Relaxed structures: Pnma MgB4(100) on P63/mmc WSe2(0001)

2 cells of MgB4(100) on 7 of WSe2(0001), with [011] along [5-4-10]; the film is strained by +2.2% and −0.3% in the plane and −1.6% along its normal. The learned potential PET-MAD placed the film on the substrate, for up to three pairs of terminations. DFT then relaxed up to 6 Å on each side of the interface, with the rest of the substrate held and the rest of the film rigid, and the same atoms of each slab alone.

The interface (128 B, 32 Mg, 56 Se and 28 W atoms), relaxed in r2SCAN+rVV10:
244
Lattice="-1.6497 8.5719 0 -6.5986 -5.7146 0 0 0 60.48" pbc="T T F"
Se -6.592 -1.912 7.255
Se -3.293 -1.912 7.255
Se -4.942 0.946 7.255
Se -1.643 0.946 7.255
Se -6.592 3.803 7.255
Se -3.293 3.803 7.255
Se -1.643 6.66 7.255
W -6.595 -3.817 8.918
W -4.945 -0.959 8.918
W -1.646 -0.959 8.918
W -6.595 1.898 8.918
W -3.296 1.898 8.918
W -4.945 4.755 8.918
W -1.646 4.755 8.918
Se -6.595 -1.912 10.579
Se -3.296 -1.912 10.579
Se -4.945 0.945 10.579
Se -1.646 0.945 10.579
Se -6.595 3.803 10.579
Se -3.296 3.803 10.579
Se -1.646 6.66 10.579
Se -6.599 -3.81 13.895
Se -4.949 -0.952 13.895
Se -1.65 -0.952 13.895
Se -6.599 1.905 13.895
Se -3.299 1.905 13.895
Se -4.949 4.762 13.895
Se -1.65 4.762 13.895
W -6.599 -1.905 15.561
W -3.299 -1.905 15.561
W -4.949 0.952 15.561
W -1.65 0.952 15.561
W -6.599 3.81 15.561
W -3.299 3.81 15.561
W -1.65 6.667 15.561
Se -6.599 -3.81 17.227
Se -4.949 -0.952 17.227
Se -1.65 -0.952 17.227
Se -6.599 1.905 17.227
Se -3.299 1.905 17.227
Se -4.949 4.762 17.227
Se -1.65 4.762 17.227
Se -6.599 -1.905 20.437
Se -3.299 -1.905 20.437
Se -4.949 0.952 20.437
Se -1.65 0.952 20.437
Se -6.599 3.81 20.437
Se -3.299 3.81 20.437
Se -1.65 6.667 20.437
W -6.599 -3.81 22.103
W -4.949 -0.952 22.103
W -1.65 -0.952 22.103
W -6.599 1.905 22.103
W -3.299 1.905 22.103
W -4.949 4.762 22.103
W -1.65 4.762 22.103
Se -6.599 -1.905 23.769
Se -3.299 -1.905 23.769
Se -4.949 0.952 23.769
Se -1.65 0.952 23.769
Se -6.599 3.81 23.769
Se -3.299 3.81 23.769
Se -1.65 6.667 23.769
Se -6.591 -3.834 26.982
Se -4.941 -0.972 26.982
Se -1.65 -0.975 26.987
Se -6.601 1.887 27.001
Se -3.293 1.877 26.988
Se -4.944 4.737 27.001
Se -1.649 4.743 26.989
W -6.592 -1.929 28.645
W -3.296 -1.923 28.659
W -4.944 0.927 28.653
W -1.64 0.929 28.657
W -6.604 3.792 28.663
W -3.286 3.775 28.655
W -1.658 6.645 28.659
Se -6.593 -3.818 30.323
Se -4.953 -0.97 30.311
Se -1.654 -0.971 30.323
Se -6.603 1.884 30.333
Se -3.292 1.869 30.33
Se -4.929 4.728 30.323
Se -1.643 4.733 30.33
Mg -7.645 1.692 33.208
Mg -4.385 4.542 33.223
B -0.255 0.993 33.339
B -4.762 -2.9 33.362
B -3.552 -1.857 33.414
B -5.093 -1.291 33.353
B -1.464 -0.055 33.373
B -1.804 1.546 33.364
Mg -7.025 -2.407 33.714
B -5.303 -4.394 33.768
B -1.999 -1.543 33.828
B -6.181 -0.046 33.879
Mg -3.687 0.408 33.901
B -2.88 2.805 33.885
B -5.656 1.401 34.633
B -4.398 2.496 34.631
B -2.35 4.253 34.641
B -1.093 5.346 34.639
B -6.073 3.158 34.885
B -2.762 6.01 34.906
Mg -3.959 -2.638 35.706
B -6.312 0.105 35.686
Mg -0.645 0.235 35.693
B -3.02 2.964 35.69
B -6.738 1.871 35.969
B -4.707 3.633 35.967
B -3.434 4.725 35.976
B -1.401 6.483 35.975
B -5.347 -1.01 36.56
B -2.054 1.845 36.559
B -6.197 3.297 36.724
B -2.891 6.148 36.734
B -5.906 -2.426 37.297
B -3.868 -0.665 37.296
B -2.606 0.428 37.298
B -0.571 2.193 37.294
Mg -4.674 1.535 37.479
Mg -1.373 4.39 37.473
B -5.508 -4.166 37.667
B -2.205 -1.312 37.67
B -5.271 -1.102 38.317
Mg -7.715 1.706 38.292
B -1.972 1.756 38.317
Mg -4.415 4.564 38.292
B -4.868 -2.847 38.721
B -3.606 -1.749 38.721
B -1.569 0.01 38.721
B -0.307 1.108 38.721
B -6.262 0.038 39.199
B -2.963 2.895 39.199
B -5.438 -4.248 39.5
B -2.138 -1.391 39.5
B -5.692 1.438 39.979
B -4.431 2.537 39.978
B -2.393 4.295 39.979
B -1.131 5.394 39.978
Mg -6.889 -2.579 40.406
Mg -3.589 0.278 40.406
B -6.096 3.184 40.381
B -2.797 6.042 40.381
Mg -3.876 -2.713 40.982
B -6.316 0.1 41.008
Mg -0.577 0.144 40.982
B -3.016 2.957 41.008
B -6.718 1.844 41.41
B -4.683 3.605 41.411
B -3.419 4.701 41.41
B -1.383 6.462 41.411
B -5.324 -1.04 41.888
B -2.025 1.818 41.888
B -6.15 3.245 42.19
B -2.851 6.102 42.19
B -5.892 -2.441 42.666
B -3.856 -0.68 42.667
B -2.593 0.416 42.666
B -0.557 2.177 42.667
B -5.49 -4.186 43.07
B -2.191 -1.328 43.07
Mg -4.701 1.572 43.095
Mg -1.401 4.429 43.095
B -5.271 -1.102 43.696
Mg -7.715 1.706 43.671
B -1.972 1.756 43.696
Mg -4.415 4.564 43.671
B -4.868 -2.847 44.1
B -3.606 -1.749 44.1
B -1.569 0.01 44.1
B -0.307 1.108 44.1
B -6.262 0.038 44.578
B -2.963 2.895 44.578
B -5.438 -4.248 44.879
B -2.138 -1.391 44.879
B -5.692 1.438 45.358
B -4.431 2.537 45.356
B -2.393 4.295 45.358
B -1.131 5.394 45.356
Mg -6.889 -2.579 45.785
Mg -3.589 0.278 45.785
B -6.096 3.184 45.76
B -2.797 6.042 45.76
Mg -3.876 -2.713 46.361
B -6.316 0.1 46.386
Mg -0.577 0.144 46.361
B -3.016 2.957 46.386
B -6.718 1.844 46.789
B -4.683 3.605 46.79
B -3.419 4.701 46.789
B -1.383 6.462 46.79
B -5.324 -1.04 47.267
B -2.025 1.818 47.267
B -6.15 3.245 47.569
B -2.851 6.102 47.569
B -5.892 -2.441 48.045
B -3.856 -0.68 48.046
B -2.593 0.416 48.045
B -0.557 2.177 48.046
B -5.49 -4.186 48.449
B -2.191 -1.328 48.449
Mg -4.701 1.572 48.474
Mg -1.401 4.429 48.474
Mg -7.715 1.706 49.05
Mg -4.415 4.564 49.05
B -5.271 -1.102 49.075
B -1.972 1.756 49.075
B -4.857 -2.85 49.489
B -3.601 -1.765 49.489
B -1.557 0.007 49.489
B -0.302 1.093 49.489
B -6.233 0.005 50.012
B -2.934 2.862 50.012
B -5.409 -4.278 50.202
B -2.11 -1.421 50.202
B -5.685 1.428 50.763
B -4.419 2.524 50.765
B -2.385 4.285 50.763
B -1.12 5.381 50.765
Mg -6.835 -2.629 51.019
Mg -3.536 0.228 51.019
B -6.091 3.176 51.036
B -2.792 6.033 51.036
B -6.375 0.17 51.862
B -3.076 3.027 51.862
B -6.779 1.905 52.118
B -4.735 3.676 52.121
B -3.479 4.762 52.118
B -1.436 6.533 52.121
Mg -3.9 -2.689 52.152
Mg -0.601 0.168 52.152
B -5.468 -0.879 52.886
B -2.168 1.978 52.886
B -6.228 3.334 52.862
B -2.928 6.192 52.862
B -5.653 -4.001 53.313
B -5.962 -2.401 53.289
B -2.353 -1.144 53.313
B -3.891 -0.608 53.288
B -2.663 0.456 53.289
Mg -4.703 1.574 53.303
B -0.592 2.25 53.288
Mg -1.404 4.431 53.303

The strained slab of Pnma MgB4(100) alone (128 B and 32 Mg atoms), relaxed in r2SCAN+rVV10:
160
Lattice="-1.6497 8.5719 0 -6.5986 -5.7146 0 0 0 33.6" pbc="T T F"
B -4.747 -2.943 6.748
B -0.238 0.962 6.748
B -3.537 -1.895 6.75
B -5.079 -1.338 6.752
B -1.449 -0.087 6.751
B -1.781 1.518 6.752
Mg -7.677 1.658 6.776
Mg -4.375 4.516 6.776
B -5.284 -4.434 7.186
Mg -6.987 -2.469 7.21
B -1.984 -1.577 7.189
Mg -3.684 0.385 7.227
B -6.163 -0.093 7.304
B -2.864 2.764 7.304
B -5.636 1.357 8.067
B -4.38 2.448 8.067
B -2.336 4.214 8.069
B -1.08 5.304 8.069
B -6.06 3.123 8.309
B -2.76 5.98 8.31
Mg -3.966 -2.646 9.116
B -6.308 0.072 9.113
Mg -0.663 0.214 9.116
B -3.009 2.929 9.113
B -6.731 1.841 9.39
B -4.699 3.599 9.39
B -3.432 4.699 9.391
B -1.4 6.456 9.391
B -5.346 -1.037 9.989
B -2.047 1.82 9.989
B -6.192 3.27 10.144
B -2.893 6.127 10.145
B -5.902 -2.454 10.723
B -3.864 -0.692 10.72
B -2.602 0.403 10.723
B -0.565 2.166 10.72
Mg -4.669 1.504 10.904
Mg -1.37 4.362 10.904
B -5.502 -4.194 11.092
B -2.202 -1.337 11.092
B -5.266 -1.13 11.742
Mg -7.709 1.678 11.717
B -1.966 1.728 11.742
Mg -4.41 4.536 11.717
B -4.862 -2.875 12.145
B -3.6 -1.777 12.146
B -1.563 -0.018 12.145
B -0.301 1.08 12.146
B -6.256 0.01 12.624
B -2.957 2.868 12.624
B -5.432 -4.276 12.925
B -2.132 -1.419 12.925
B -5.686 1.41 13.403
B -4.425 2.509 13.402
B -2.387 4.268 13.403
B -1.125 5.366 13.402
Mg -6.883 -2.607 13.831
Mg -3.584 0.25 13.831
B -6.09 3.156 13.806
B -2.791 6.014 13.806
Mg -3.87 -2.741 14.407
B -6.31 0.072 14.432
Mg -0.571 0.116 14.407
B -3.01 2.929 14.432
B -6.713 1.816 14.835
B -4.677 3.577 14.835
B -3.413 4.673 14.835
B -1.377 6.434 14.835
B -5.318 -1.068 15.312
B -2.019 1.79 15.312
B -6.144 3.217 15.615
B -2.845 6.074 15.615
B -5.886 -2.469 16.091
B -3.85 -0.708 16.091
B -2.587 0.388 16.091
B -0.551 2.149 16.091
B -5.484 -4.214 16.495
B -2.185 -1.356 16.495
Mg -4.695 1.544 16.52
Mg -1.395 4.401 16.52
B -5.266 -1.13 17.121
Mg -7.709 1.678 17.095
B -1.966 1.728 17.121
Mg -4.41 4.536 17.095
B -4.862 -2.875 17.524
B -3.6 -1.777 17.525
B -1.563 -0.018 17.524
B -0.301 1.08 17.525
B -6.256 0.01 18.002
B -2.957 2.868 18.002
B -5.432 -4.276 18.304
B -2.132 -1.419 18.304
B -5.686 1.41 18.782
B -4.425 2.509 18.781
B -2.387 4.268 18.782
B -1.125 5.366 18.781
Mg -6.883 -2.607 19.21
Mg -3.584 0.25 19.21
B -6.09 3.156 19.185
B -2.791 6.014 19.185
Mg -3.87 -2.741 19.786
B -6.31 0.072 19.811
Mg -0.571 0.116 19.786
B -3.01 2.929 19.811
B -6.713 1.816 20.214
B -4.677 3.577 20.214
B -3.413 4.673 20.214
B -1.377 6.434 20.214
B -5.318 -1.068 20.691
B -2.019 1.79 20.691
B -6.144 3.217 20.993
B -2.845 6.074 20.993
B -5.886 -2.469 21.47
B -3.85 -0.708 21.47
B -2.587 0.388 21.47
B -0.551 2.149 21.47
B -5.484 -4.214 21.873
B -2.185 -1.356 21.873
Mg -4.695 1.544 21.899
Mg -1.395 4.401 21.899
B -5.266 -1.13 22.499
Mg -7.709 1.678 22.474
B -1.966 1.728 22.499
Mg -4.41 4.536 22.474
B -4.851 -2.878 22.913
B -3.595 -1.792 22.914
B -1.552 -0.021 22.913
B -0.296 1.065 22.914
B -6.227 -0.023 23.437
B -2.928 2.834 23.437
B -5.404 -4.306 23.626
B -2.104 -1.449 23.626
B -5.679 1.4 24.188
B -4.413 2.496 24.19
B -2.38 4.257 24.188
B -1.114 5.353 24.19
Mg -6.829 -2.657 24.443
Mg -3.53 0.2 24.443
B -6.085 3.148 24.461
B -2.786 6.005 24.461
B -6.369 0.142 25.286
B -3.07 3 25.286
B -6.773 1.877 25.543
B -4.729 3.648 25.546
B -3.473 4.734 25.543
B -1.43 6.505 25.546
Mg -3.895 -2.717 25.576
Mg -0.595 0.14 25.576
B -5.462 -0.907 26.31
B -2.163 1.95 26.31
B -6.222 3.306 26.287
B -2.923 6.164 26.287
B -5.647 -4.029 26.738
B -5.956 -2.429 26.713
B -2.348 -1.172 26.738
B -3.885 -0.635 26.713
B -2.657 0.428 26.713
Mg -4.697 1.546 26.727
B -0.586 2.222 26.713
Mg -1.398 4.403 26.727
